Relaxed structures from a DFT study of the reaction O-H* + SiPh(OMe)3 → O-SiPh(OMe)2* + MeOH (first ligand exchange) on α-cristobalite SiO2(101) with 4.9 single silanols per nm²

They can include metastable forms and reference structures, such as a clean host or a free molecule. Learned potentials proposed many of the starting structures, and made any amorphous part.

A slab (C9H30O67Si33), relaxed in r2SCAN+rVV10 with the first 40 atoms held:
139
Lattice="12.8567 0 0 -2.0524 12.6918 0 0 0 27.5" pbc="T T F"
H 7.08 2.814 6
H 3.353 5.987 6
H -0.375 9.16 6
H 8.755 12.333 6
H 1.73 0.184 6.474
H 10.859 3.357 6.474
H 7.132 6.53 6.474
H 3.405 9.703 6.474
O 5.86 1.102 7.332
O 2.133 4.275 7.332
O 11.262 7.448 7.332
O 7.535 10.621 7.332
Si 6.589 2.542 7.355
Si 2.862 5.715 7.355
Si -0.866 8.888 7.355
Si 8.264 12.061 7.355
Si 2.254 0.295 7.843
O 9.267 0.518 7.773
Si 11.383 3.467 7.843
O 5.539 3.691 7.773
Si 7.656 6.64 7.843
O 1.812 6.864 7.773
Si 3.929 9.813 7.843
O 10.941 10.037 7.773
O 0 2.816 7.898
O 9.129 5.989 7.898
O 5.402 9.162 7.898
O 1.675 12.335 7.898
Si 5.232 0.017 8.345
O 2.383 1.84 8.29
Si 1.505 3.19 8.345
O 11.512 5.013 8.29
Si 10.634 6.363 8.345
O 7.785 8.186 8.29
Si 6.907 9.536 8.345
O 4.058 11.358 8.29
O 7.806 2.577 8.414
O 4.078 5.75 8.414
O 0.351 8.923 8.414
O 9.481 12.096 8.414
Si 10.776 11.237 8.844
Si 9.106 1.719 8.854
O 10.408 2.676 8.863
Si 5.378 4.891 8.851
O 6.679 5.847 8.865
Si 1.652 8.068 8.852
O 2.954 9.021 8.863
O -0.775 12.19 8.866
O 5.286 0.656 9.821
O 1.502 3.819 9.836
O 10.67 7.002 9.824
O 6.911 10.176 9.829
O 5.184 4.302 10.345
O 10.541 10.635 10.322
O 8.926 1.147 10.354
O 1.472 7.514 10.36
O 9.213 5.319 11.215
O 1.747 11.692 11.205
Si 4.612 0.399 11.257
O 0.087 2.167 11.303
Si 0.871 3.583 11.303
Si 9.994 6.737 11.257
O 5.496 8.512 11.27
Si 6.268 9.938 11.288
O 3.593 1.613 11.566
O 8.968 7.936 11.593
O -0.121 4.799 11.683
O 5.254 11.135 11.659
Si 11.065 10.831 11.835
Si 9.411 1.346 11.888
Si 5.675 4.506 11.874
Si 1.95 7.738 11.892
O -0.321 10.187 12.002
O 10.876 0.715 12.126
O 7.151 3.902 12.106
O 3.41 7.098 12.144
O 5.779 6.071 12.247
O -1.653 12.393 12.209
O 9.538 2.913 12.267
O 2.069 9.299 12.291
Si 1.194 10.66 12.323
O 5.748 0.4 12.401
Si 12.423 1.076 12.392
O 2.058 3.587 12.405
Si 8.695 4.283 12.356
O 11.138 6.751 12.398
Si 4.963 7.457 12.381
O 7.451 9.935 12.394
Si 3.374 2.707 12.735
Si 8.764 9.061 12.741
O 8.353 0.588 12.841
O 4.639 3.714 12.837
Si -0.365 5.958 12.792
O 0.887 6.977 12.843
O 10.043 10.052 12.823
Si 5.038 12.272 12.804
O 1.337 11.444 13.739
O 8.897 4.994 13.814
O -0.23 1.653 13.895
O 5.153 8.08 13.871
O 3.068 1.946 14.144
H 6.049 8.311 14.144
H 3.356 1.024 14.197
H 0.685 1.779 14.176
H 9.773 4.896 14.207
H 8.692 7.397 14.229
O 8.473 8.335 14.171
O -0.694 5.362 14.264
O 4.888 11.637 14.282
H 1.108 10.89 14.52
H 4.094 11.128 14.487
H 3.453 4.787 14.787
H 0.024 5.033 14.819
H -1.243 9.764 14.795
H 3.361 7.228 15.035
H -0.702 8.136 15.251
C 2.746 5.227 15.479
C -0.704 9.188 15.543
C 2.697 6.608 15.627
O 0.639 9.692 15.61
H 1.949 3.341 16.118
O 3.113 9.785 16.133
C 1.901 4.418 16.233
C 1.816 7.204 16.536
H -1.202 9.297 16.509
H 5.059 10.32 16.474
H 4.74 8.577 16.609
Si 1.749 9.042 16.64
C 4.35 9.574 16.826
C 1.013 4.996 17.14
C 0.978 6.377 17.296
H 0.357 4.367 17.73
H 4.216 9.681 17.906
H 0.297 6.816 18.016
H 0.229 11.153 18.076
O 1.359 9.407 18.18
H 1.957 11.391 18.413
C 1.096 10.742 18.599
H 0.89 10.724 19.668

A slab (C9H30O67Si33), relaxed in r2SCAN+rVV10 with the first 40 atoms held:
139
Lattice="12.8567 0 0 -2.0524 12.6918 0 0 0 27.5" pbc="T T F"
H 7.08 2.814 6
H 3.353 5.987 6
H -0.375 9.16 6
H 8.755 12.333 6
H 1.73 0.184 6.474
H 10.859 3.357 6.474
H 7.132 6.53 6.474
H 3.405 9.703 6.474
O 5.86 1.102 7.332
O 2.133 4.275 7.332
O 11.262 7.448 7.332
O 7.535 10.621 7.332
Si 6.589 2.542 7.355
Si 2.862 5.715 7.355
Si -0.866 8.888 7.355
Si 8.264 12.061 7.355
Si 2.254 0.295 7.843
O 9.267 0.518 7.773
Si 11.383 3.467 7.843
O 5.539 3.691 7.773
Si 7.656 6.64 7.843
O 1.812 6.864 7.773
Si 3.929 9.813 7.843
O 10.941 10.037 7.773
O 0 2.816 7.898
O 9.129 5.989 7.898
O 5.402 9.162 7.898
O 1.675 12.335 7.898
Si 5.232 0.017 8.345
O 2.383 1.84 8.29
Si 1.505 3.19 8.345
O 11.512 5.013 8.29
Si 10.634 6.363 8.345
O 7.785 8.186 8.29
Si 6.907 9.536 8.345
O 4.058 11.358 8.29
O 7.806 2.577 8.414
O 4.078 5.75 8.414
O 0.351 8.923 8.414
O 9.481 12.096 8.414
Si 9.106 1.72 8.852
O 10.407 2.676 8.863
Si 5.378 4.892 8.854
O 6.68 5.847 8.864
Si 1.652 8.07 8.853
O 2.956 9.02 8.863
Si 10.776 11.236 8.85
O -0.776 12.19 8.864
O 5.276 0.634 9.831
O 1.501 3.813 9.839
O 10.668 7.005 9.821
O 6.927 10.178 9.822
O 10.546 10.64 10.333
O 8.92 1.152 10.351
O 5.184 4.332 10.36
O 1.468 7.537 10.367
O 9.189 5.322 11.199
Si 9.976 6.737 11.245
O 5.476 8.507 11.234
O 1.711 11.693 11.237
Si 4.6 0.387 11.271
O 0.08 2.155 11.302
Si 0.862 3.573 11.303
Si 6.254 9.932 11.26
O 3.602 1.623 11.57
O 8.946 7.937 11.57
O 5.235 11.133 11.598
O -0.137 4.789 11.67
Si 9.393 1.358 11.887
Si 5.656 4.529 11.897
Si 1.923 7.753 11.907
Si 11.046 10.827 11.861
O -0.339 10.199 12.042
O 10.855 0.729 12.134
O 7.132 3.931 12.138
O 3.389 7.126 12.161
O -1.686 12.389 12.24
O 9.514 2.925 12.268
O 5.752 6.094 12.296
O 2.043 9.305 12.345
O 5.744 0.385 12.413
Si 12.404 1.081 12.403
O 2.043 3.578 12.412
Si 8.683 4.301 12.359
O 11.117 6.74 12.389
Si 4.941 7.487 12.378
O 7.417 9.938 12.383
Si 1.171 10.671 12.381
Si 3.365 2.707 12.745
Si 8.724 9.053 12.723
O 8.325 0.598 12.825
O 4.617 3.732 12.85
Si -0.386 5.944 12.781
O 0.862 6.965 12.833
O 10.004 10.036 12.823
Si 5.04 12.248 12.766
O 8.912 5.026 13.807
O 5.155 8.192 13.839
O 1.343 11.477 13.776
O -0.257 1.676 13.899
O 3.075 1.928 14.146
H 6.072 8.23 14.149
O 8.37 8.296 14.127
H 3.322 0.992 14.172
H 0.653 1.781 14.201
H 9.796 4.932 14.186
O -0.728 5.336 14.245
H 8.635 7.369 14.194
H 4.77 10.566 14.189
O 4.914 11.519 14.207
H 11.152 8.048 14.636
H 1.541 10.966 14.587
H 3.573 5.189 14.733
H -0.02 5.031 14.823
H 2.959 7.556 14.98
C 2.783 5.471 15.42
O -0.298 9.327 15.431
C 11.275 8.71 15.493
H 10.512 9.485 15.454
C 2.435 6.808 15.566
H 2.381 3.454 16.03
O 2.047 9.996 15.983
C 2.113 4.496 16.153
C 1.42 7.199 16.448
H 11.143 8.126 16.41
H 3.979 9.354 16.402
H 3.709 11.111 16.424
Si 0.876 8.96 16.495
C 3.283 10.146 16.691
C 1.106 4.867 17.043
C 0.768 6.207 17.193
H 0.59 4.11 17.622
H 3.119 10.1 17.77
H -1.035 10.731 17.766
H -0.007 6.487 17.898
O 0.417 9.255 18.031
C -0.188 10.486 18.414
H 0.535 11.306 18.368
H -0.541 10.383 19.439

A slab (C9H30O67Si33), relaxed in r2SCAN+rVV10 with the first 40 atoms held:
139
Lattice="12.8567 0 0 -2.0524 12.6918 0 0 0 27.5" pbc="T T F"
H 7.08 2.814 6
H 3.353 5.987 6
H -0.375 9.16 6
H 8.755 12.333 6
H 1.73 0.184 6.474
H 10.859 3.357 6.474
H 7.132 6.53 6.474
H 3.405 9.703 6.474
O 5.86 1.102 7.332
O 2.133 4.275 7.332
O 11.262 7.448 7.332
O 7.535 10.621 7.332
Si 6.589 2.542 7.355
Si 2.862 5.715 7.355
Si -0.866 8.888 7.355
Si 8.264 12.061 7.355
Si 2.254 0.295 7.843
O 9.267 0.518 7.773
Si 11.383 3.467 7.843
O 5.539 3.691 7.773
Si 7.656 6.64 7.843
O 1.812 6.864 7.773
Si 3.929 9.813 7.843
O 10.941 10.037 7.773
O 0 2.816 7.898
O 9.129 5.989 7.898
O 5.402 9.162 7.898
O 1.675 12.335 7.898
Si 5.232 0.017 8.345
O 2.383 1.84 8.29
Si 1.505 3.19 8.345
O 11.512 5.013 8.29
Si 10.634 6.363 8.345
O 7.785 8.186 8.29
Si 6.907 9.536 8.345
O 4.058 11.358 8.29
O 7.806 2.577 8.414
O 4.078 5.75 8.414
O 0.351 8.923 8.414
O 9.481 12.096 8.414
Si 9.106 1.72 8.852
O 10.407 2.677 8.863
Si 5.378 4.892 8.854
O 6.68 5.847 8.864
Si 1.652 8.07 8.853
O 2.956 9.02 8.863
Si 10.776 11.236 8.85
O -0.776 12.19 8.864
O 5.274 0.634 9.832
O 1.5 3.813 9.838
O 10.667 7.005 9.821
O 6.926 10.178 9.822
O 10.546 10.64 10.332
O 8.922 1.15 10.35
O 5.185 4.331 10.36
O 1.467 7.534 10.367
O 9.186 5.328 11.203
Si 9.974 6.742 11.246
O 5.469 8.512 11.236
O 1.707 11.697 11.243
Si 4.598 0.39 11.272
O 0.075 2.16 11.301
Si 0.859 3.577 11.301
Si 6.25 9.935 11.259
O 3.602 1.628 11.569
O 8.945 7.944 11.566
O 5.233 11.138 11.595
O -0.14 4.794 11.666
Si 9.393 1.36 11.887
Si 5.656 4.532 11.897
Si 1.921 7.752 11.906
Si 11.046 10.83 11.86
O -0.34 10.201 12.044
O 10.854 0.731 12.139
O 7.131 3.934 12.142
O 3.387 7.125 12.164
O -1.685 12.393 12.235
O 9.514 2.928 12.262
O 5.752 6.098 12.292
O 2.042 9.304 12.339
O 5.742 0.389 12.414
Si 12.404 1.084 12.402
O 2.039 3.582 12.411
Si 8.682 4.303 12.361
O 11.113 6.747 12.39
Si 4.939 7.488 12.379
O 7.413 9.941 12.383
Si 1.17 10.67 12.383
Si 3.362 2.712 12.743
Si 8.722 9.058 12.72
O 8.323 0.602 12.825
O 4.614 3.738 12.849
Si -0.391 5.948 12.778
O 0.859 6.966 12.834
O 10.001 10.043 12.821
Si 5.038 12.252 12.765
O 8.915 5.021 13.811
O 5.152 8.19 13.842
O 1.345 11.466 13.784
O -0.251 1.679 13.899
O 3.07 1.935 14.145
O 8.369 8.303 14.125
H 3.33 1.003 14.179
H 0.661 1.78 14.197
H 9.803 4.929 14.183
O -0.739 5.333 14.238
H 8.653 7.383 14.203
H 6.07 8.228 14.151
H 4.771 10.568 14.186
O 4.914 11.521 14.205
H 1.549 10.945 14.588
H -0.036 5.009 14.812
H 3.535 5.111 14.77
H 2.959 7.488 14.999
H 11.193 7.841 14.974
H 10.526 9.462 15.258
C 2.743 5.409 15.447
O -0.303 9.32 15.478
C 2.416 6.753 15.583
C 11.259 8.736 15.598
O 2.072 9.949 15.964
H 2.303 3.402 16.063
C 2.049 4.449 16.178
H 4.015 9.322 16.35
H 3.722 11.074 16.421
C 1.403 7.164 16.457
Si 0.895 8.936 16.509
H 11.034 8.462 16.635
C 3.312 10.097 16.665
C 1.042 4.841 17.058
C 0.727 6.188 17.2
H 0.505 4.096 17.633
H -0.578 11.006 17.634
H 3.158 10.019 17.744
H -0.053 6.483 17.894
O 0.48 9.249 18.054
C -0.041 10.514 18.451
H 0.772 11.166 18.78
H -0.727 10.359 19.282

A slab (C9H30O67Si33), relaxed in r2SCAN+rVV10 with the first 40 atoms held:
139
Lattice="12.8567 0 0 -2.0524 12.6918 0 0 0 27.5" pbc="T T F"
H 7.08 2.814 6
H 3.353 5.987 6
H -0.375 9.16 6
H 8.755 12.333 6
H 1.73 0.184 6.474
H 10.859 3.357 6.474
H 7.132 6.53 6.474
H 3.405 9.703 6.474
O 5.86 1.102 7.332
O 2.133 4.275 7.332
O 11.262 7.448 7.332
O 7.535 10.621 7.332
Si 6.589 2.542 7.355
Si 2.862 5.715 7.355
Si -0.866 8.888 7.355
Si 8.264 12.061 7.355
Si 2.254 0.294 7.843
O 9.266 0.518 7.774
Si 11.383 3.467 7.843
O 5.539 3.691 7.774
Si 7.656 6.64 7.843
O 1.812 6.864 7.774
Si 3.929 9.813 7.843
O 10.942 10.037 7.774
O 0 2.816 7.898
O 9.129 5.989 7.898
O 5.402 9.162 7.898
O 1.675 12.335 7.898
Si 5.232 0.017 8.345
O 2.383 1.84 8.29
Si 1.505 3.19 8.345
O 11.512 5.013 8.29
Si 10.634 6.363 8.345
O 7.785 8.186 8.29
Si 6.907 9.536 8.345
O 4.058 11.358 8.29
O 7.806 2.577 8.414
O 4.078 5.75 8.414
O 0.351 8.923 8.414
O 9.48 12.096 8.414
Si 10.776 11.237 8.845
Si 9.106 1.719 8.855
O 10.407 2.676 8.863
Si 5.378 4.89 8.852
O 6.679 5.847 8.865
Si 1.652 8.068 8.853
O 2.954 9.021 8.863
O -0.776 12.19 8.866
O 5.288 0.657 9.82
O 1.502 3.821 9.836
O 10.668 7.004 9.823
O 6.911 10.177 9.828
O 5.186 4.301 10.346
O 10.539 10.635 10.322
O 8.928 1.147 10.355
O 1.472 7.516 10.361
O 9.21 5.322 11.214
O 1.746 11.693 11.201
Si 4.612 0.401 11.256
O 0.085 2.168 11.3
Si 0.869 3.585 11.302
Si 9.992 6.74 11.256
O 5.495 8.515 11.272
Si 6.268 9.941 11.288
O 3.594 1.615 11.565
O 8.965 7.94 11.592
O -0.123 4.801 11.681
O 5.254 11.138 11.656
Si 11.065 10.832 11.836
Si 9.41 1.349 11.89
Si 5.674 4.507 11.876
Si 1.949 7.74 11.894
O -0.321 10.189 12.001
O 10.875 0.72 12.132
O 7.15 3.905 12.113
O 3.409 7.102 12.146
O 5.777 6.073 12.244
O -1.655 12.394 12.208
O 9.538 2.917 12.265
O 2.067 9.301 12.292
Si 1.193 10.664 12.321
O 5.747 0.4 12.402
Si 12.424 1.079 12.392
O 2.056 3.588 12.405
Si 8.695 4.287 12.357
O 11.137 6.755 12.395
Si 4.963 7.46 12.383
O 7.452 9.94 12.393
Si 3.371 2.708 12.734
Si 8.762 9.064 12.741
O 8.351 0.592 12.841
O 4.637 3.715 12.838
Si -0.367 5.96 12.79
O 0.886 6.979 12.844
O 10.044 10.051 12.825
Si 5.038 12.273 12.804
O 1.336 11.451 13.735
O 8.903 4.999 13.814
O -0.219 1.657 13.893
O 5.156 8.079 13.872
O 3.062 1.946 14.142
H 6.055 8.299 14.148
H 3.351 1.024 14.195
H 0.698 1.776 14.171
H 9.784 4.907 14.2
H 8.692 7.4 14.231
O 8.464 8.336 14.169
O -0.702 5.364 14.261
O 4.893 11.637 14.281
H 1.12 10.895 14.519
H 4.108 11.115 14.49
H 3.423 4.742 14.814
H 0.013 5.033 14.818
H -1.237 9.849 14.859
H 3.365 7.188 15.034
H -0.694 8.189 15.186
C 2.719 5.201 15.498
C 2.69 6.583 15.629
C -0.681 9.219 15.55
O 0.666 9.71 15.614
O 3.151 9.76 16.103
H 1.891 3.333 16.153
C 1.858 4.412 16.255
H 5.123 10.231 16.393
C 1.814 7.202 16.53
H -1.152 9.263 16.535
H 4.736 8.512 16.625
Si 1.78 9.042 16.629
C 4.389 9.534 16.791
C 0.976 5.012 17.153
C 0.961 6.395 17.294
H 0.308 4.4 17.747
H 4.273 9.705 17.865
H 0.285 6.852 18.008
H 0.374 11.217 18.063
O 1.421 9.418 18.173
H 2.107 11.369 18.427
C 1.213 10.762 18.596
H 0.991 10.746 19.662

A slab (H16O64Si32), relaxed in r2SCAN+rVV10 with the first 40 atoms held:
112
Lattice="12.8567 0 0 -2.0524 12.6918 0 0 0 27.5" pbc="T T F"
H 7.08 2.814 6
H 3.353 5.987 6
H -0.375 9.16 6
H 8.755 12.333 6
H 1.73 0.184 6.474
H 10.859 3.357 6.474
H 7.132 6.53 6.474
H 3.405 9.703 6.474
O 5.86 1.102 7.332
O 2.133 4.275 7.332
O 11.262 7.448 7.332
O 7.535 10.621 7.332
Si 6.589 2.542 7.355
Si 2.862 5.715 7.355
Si -0.866 8.888 7.355
Si 8.264 12.061 7.355
Si 2.254 0.294 7.843
O 9.266 0.518 7.774
Si 11.383 3.467 7.843
O 5.539 3.691 7.774
Si 7.656 6.64 7.843
O 1.812 6.864 7.774
Si 3.929 9.813 7.843
O 10.942 10.037 7.774
O 0 2.816 7.898
O 9.129 5.989 7.898
O 5.402 9.162 7.898
O 1.675 12.335 7.898
Si 5.232 0.017 8.345
O 2.383 1.84 8.29
Si 1.505 3.19 8.345
O 11.512 5.013 8.29
Si 10.634 6.363 8.345
O 7.785 8.186 8.29
Si 6.907 9.536 8.345
O 4.058 11.358 8.29
O 7.806 2.577 8.414
O 4.078 5.75 8.414
O 0.351 8.923 8.414
O 9.48 12.096 8.414
Si 10.775 11.237 8.849
Si 9.108 1.72 8.853
O 10.408 2.677 8.863
Si 5.378 4.893 8.854
O 6.68 5.848 8.863
Si 1.65 8.066 8.853
O 2.952 9.021 8.865
O -0.774 12.188 8.866
O 5.255 0.622 9.843
O 1.529 3.827 9.826
O 10.668 7.011 9.819
O 6.927 10.179 9.822
O 10.532 10.657 10.335
O 8.933 1.152 10.353
O 5.191 4.331 10.358
O 1.451 7.505 10.357
O 0.115 2.132 11.244
O 9.203 5.338 11.21
O 5.464 8.526 11.236
Si 4.614 0.4 11.305
Si 0.871 3.563 11.271
Si 9.989 6.753 11.253
Si 6.26 9.939 11.266
O 1.732 11.697 11.313
O 3.618 1.632 11.623
O -0.163 4.756 11.613
O 8.967 7.954 11.587
O 5.253 11.15 11.609
Si 9.412 1.371 11.886
Si 5.673 4.548 11.892
Si 1.922 7.692 11.895
Si 11.038 10.832 11.86
O -0.352 10.178 12.016
O 10.882 0.756 12.135
O 7.144 3.935 12.132
O 3.4 7.093 12.121
O 9.532 2.939 12.256
O 5.785 6.115 12.269
O 2.017 9.249 12.323
O -1.668 12.39 12.259
O 5.768 0.399 12.434
Si 12.437 1.094 12.378
O 2.033 3.599 12.397
Si 8.692 4.311 12.362
O 11.146 6.759 12.384
Si 4.941 7.487 12.372
O 7.424 9.937 12.387
Si 1.161 10.618 12.37
Si -0.396 5.892 12.746
Si 8.733 9.063 12.747
O 8.353 0.611 12.831
Si 3.366 2.758 12.76
O 4.624 3.77 12.847
O 0.881 6.882 12.834
O 10.009 10.055 12.838
Si 5.067 12.259 12.786
O -0.178 1.763 13.844
O 8.918 5.02 13.814
O 5.121 8.185 13.834
O 1.289 11.342 13.825
H 0.732 1.73 14.171
O 3.019 2.051 14.186
H 9.814 4.956 14.171
O -0.757 5.193 14.172
H 6.022 8.212 14.183
O 8.394 8.322 14.155
O 4.946 11.55 14.232
H 8.694 7.411 14.259
H 4.761 10.606 14.251
H 3.508 1.253 14.412
H -0.332 4.355 14.382
H 1.127 10.811 14.607

A slab (C8H26O66Si33), relaxed in r2SCAN+rVV10 with the first 40 atoms held:
133
Lattice="12.8567 0 0 -2.0524 12.6918 0 0 0 27.5" pbc="T T F"
H 7.08 2.814 6
H 3.353 5.987 6
H -0.375 9.16 6
H 8.755 12.333 6
H 1.73 0.184 6.474
H 10.859 3.357 6.474
H 7.132 6.53 6.474
H 3.405 9.703 6.474
O 5.86 1.102 7.332
O 2.133 4.275 7.332
O 11.262 7.448 7.332
O 7.535 10.621 7.332
Si 6.589 2.542 7.355
Si 2.862 5.715 7.355
Si -0.866 8.888 7.355
Si 8.264 12.061 7.355
Si 2.254 0.295 7.843
O 9.267 0.518 7.773
Si 11.383 3.467 7.843
O 5.539 3.691 7.773
Si 7.656 6.64 7.843
O 1.812 6.864 7.773
Si 3.929 9.813 7.843
O 10.941 10.037 7.773
O 0 2.816 7.898
O 9.129 5.989 7.898
O 5.402 9.162 7.898
O 1.675 12.335 7.898
Si 5.232 0.017 8.345
O 2.383 1.84 8.29
Si 1.505 3.19 8.345
O 11.512 5.013 8.29
Si 10.634 6.363 8.345
O 7.785 8.186 8.29
Si 6.907 9.536 8.345
O 4.058 11.358 8.29
O 7.806 2.577 8.414
O 4.078 5.75 8.414
O 0.351 8.923 8.414
O 9.481 12.096 8.414
Si 9.109 1.722 8.847
Si 10.775 11.237 8.848
O 10.407 2.68 8.862
Si 5.378 4.89 8.85
O 6.679 5.848 8.864
Si 1.651 8.066 8.859
O 2.955 9.02 8.863
O -0.775 12.188 8.865
O 5.233 0.636 9.838
O 1.534 3.843 9.816
O 10.665 7.008 9.822
O 6.919 10.167 9.83
O 8.948 1.146 10.346
O 5.202 4.286 10.339
O 10.518 10.66 10.333
O 1.475 7.511 10.368
O 0.122 2.147 11.228
O 9.188 5.364 11.232
Si 4.595 0.403 11.304
Si 0.876 3.58 11.258
Si 9.994 6.768 11.262
O 5.468 8.55 11.304
Si 6.271 9.955 11.289
O 1.767 11.677 11.313
O -0.164 4.771 11.595
O 8.983 7.978 11.603
O 5.283 11.186 11.621
O 3.592 1.622 11.656
Si 11.068 10.841 11.843
Si 9.451 1.384 11.866
Si 5.687 4.519 11.866
Si 1.94 7.701 11.912
O -0.327 10.182 11.949
O 10.912 0.76 12.131
O 7.156 3.903 12.133
O 9.57 2.954 12.224
O 5.807 6.092 12.19
O 3.413 7.086 12.158
O -1.634 12.402 12.231
O 2.04 9.253 12.344
O 5.78 0.441 12.409
Si 12.47 1.1 12.365
O 2.037 3.62 12.378
Si 8.699 4.305 12.36
O 11.15 6.762 12.395
Si 4.964 7.455 12.392
O 7.449 9.972 12.399
Si 1.166 10.619 12.395
Si -0.386 5.894 12.742
Si 8.762 9.099 12.75
O 8.386 0.642 12.824
Si 3.359 2.775 12.773
O 4.639 3.763 12.838
O 0.888 6.884 12.838
O 10.043 10.079 12.842
Si 5.078 12.318 12.756
O -0.137 1.772 13.829
O 8.914 4.965 13.839
O 5.191 8.021 13.898
O 1.14 11.295 13.852
H 0.769 1.712 14.165
O 2.968 2.154 14.219
H 9.825 4.939 14.166
O -0.738 5.166 14.159
H 6.107 8.198 14.152
O 8.41 8.377 14.17
O 4.936 11.615 14.196
H -0.354 4.295 14.311
H 8.772 7.497 14.318
H 1.795 11.078 14.549
H 3.616 1.668 14.742
H 7.407 1.676 14.959
H 3.534 8.818 15.35
H 6.877 10.463 15.426
H 6.71 3.965 15.482
C 6.534 1.831 15.586
Si 4.296 11.698 15.688
O 2.934 10.778 15.765
C 6.146 3.131 15.883
C 5.813 0.731 16.076
H 1.91 9.029 16.053
C 2.943 9.375 16.078
C 6.485 10.269 16.426
H 6.169 9.224 16.488
C 5.034 3.356 16.688
O 5.396 11.134 16.733
C 4.692 0.979 16.881
H 4.725 4.37 16.913
H 3.351 9.225 17.079
C 4.308 2.281 17.186
H 7.273 10.444 17.158
H 4.114 0.145 17.263
H 3.435 2.455 17.804

A slab (C8H26O66Si33), relaxed in r2SCAN+rVV10 with the first 40 atoms held:
133
Lattice="12.8567 0 0 -2.0524 12.6918 0 0 0 27.5" pbc="T T F"
H 7.08 2.814 6
H 3.353 5.987 6
H -0.375 9.16 6
H 8.755 12.333 6
H 1.73 0.184 6.474
H 10.859 3.357 6.474
H 7.132 6.53 6.474
H 3.405 9.703 6.474
O 5.86 1.102 7.332
O 2.133 4.275 7.332
O 11.262 7.448 7.332
O 7.535 10.621 7.332
Si 6.589 2.542 7.355
Si 2.862 5.715 7.355
Si -0.866 8.888 7.355
Si 8.264 12.061 7.355
Si 2.254 0.295 7.843
O 9.267 0.518 7.773
Si 11.383 3.467 7.843
O 5.539 3.691 7.773
Si 7.656 6.64 7.843
O 1.812 6.864 7.773
Si 3.929 9.813 7.843
O 10.941 10.037 7.773
O 0 2.816 7.898
O 9.129 5.989 7.898
O 5.402 9.162 7.898
O 1.675 12.335 7.898
Si 5.232 0.017 8.345
O 2.383 1.84 8.29
Si 1.505 3.19 8.345
O 11.512 5.013 8.29
Si 10.634 6.363 8.345
O 7.785 8.186 8.29
Si 6.907 9.536 8.345
O 4.058 11.358 8.29
O 7.806 2.577 8.414
O 4.078 5.75 8.414
O 0.351 8.923 8.414
O 9.481 12.096 8.414
Si 10.774 11.238 8.848
Si 9.109 1.721 8.852
O 10.408 2.679 8.862
Si 5.378 4.891 8.852
O 6.679 5.848 8.863
Si 1.651 8.064 8.852
O 2.951 9.022 8.865
O -0.773 12.186 8.866
O 5.241 0.633 9.843
O 1.526 3.844 9.814
O 10.68 7.016 9.817
O 6.917 10.168 9.829
O 5.195 4.301 10.345
O 1.465 7.479 10.347
O 10.519 10.665 10.336
O 8.952 1.156 10.355
O 0.15 2.125 11.241
O 9.219 5.345 11.203
Si 4.615 0.403 11.314
Si 0.881 3.569 11.26
Si 10.004 6.759 11.252
O 5.471 8.546 11.299
Si 6.273 9.953 11.291
O 1.752 11.688 11.3
O -0.174 4.743 11.61
O 8.982 7.956 11.59
O 5.287 11.178 11.635
O 3.612 1.62 11.672
Si 9.443 1.382 11.884
Si 5.695 4.531 11.87
Si 1.946 7.671 11.882
Si 11.053 10.833 11.851
O -0.338 10.171 11.964
O 10.913 0.765 12.139
O 7.167 3.916 12.108
O 3.417 7.065 12.126
O 9.57 2.952 12.249
O 5.814 6.1 12.212
Si 8.709 4.311 12.348
O 2.035 9.234 12.28
Si 1.173 10.595 12.339
O -1.644 12.385 12.265
O 5.776 0.398 12.436
Si 12.47 1.095 12.382
O 2.058 3.637 12.361
O 11.161 6.761 12.387
Si 4.959 7.46 12.392
O 7.459 9.95 12.392
Si -0.383 5.884 12.74
O 8.382 0.639 12.837
Si 3.371 2.787 12.773
O 4.659 3.762 12.848
O 0.898 6.867 12.823
Si 8.759 9.066 12.752
O 10.045 10.047 12.846
Si 5.092 12.291 12.806
O -0.136 1.774 13.843
O 8.917 5.022 13.805
O 1.242 11.237 13.819
O 5.135 8.047 13.895
H 0.778 1.756 14.164
O 2.948 2.183 14.218
H 9.818 4.977 14.155
O -0.728 5.189 14.175
H 8.664 7.383 14.22
H 6.035 8.262 14.171
O 8.438 8.319 14.162
H -0.354 4.316 14.34
O 5.016 11.642 14.275
H -0.597 8.972 14.504
H 4.304 11.015 14.506
H 3.569 1.678 14.758
H 0.719 8.075 15.301
O 2.984 10.162 15.36
Si 1.525 10.92 15.387
C -0.102 8.779 15.461
H 5.692 0.232 15.835
O 0.368 9.996 16.044
H -0.823 8.338 16.146
H 4.216 8.763 16.189
C 4.805 0.579 16.357
C 1.585 12.49 16.354
C 3.557 9.559 16.526
C 2.515 0.274 17.044
C 4.841 1.801 17.022
H 5.747 2.395 17.008
H 4.128 10.302 17.088
H -0.446 12.374 17.056
H 2.778 9.141 17.168
C 2.553 1.494 17.707
C 3.714 2.259 17.695
H 1.675 1.852 18.231
H 3.74 3.214 18.205
